Relaxed crystal structures

CdZnSeS (I212121), relaxed in r2SCAN:
{"group": "I2_12_12_1", "cell": {"a": 5.783, "b": 5.793, "c": 11.386}, "sites": [["Cd", "4c", 0, 0.25, 0.12], ["Zn", "4c", 0, 0.25, 0.6173], ["Se", "4a", 0.2791, 0, 0.25], ["S", "4b", 0.25, 0.5289, 0]]}
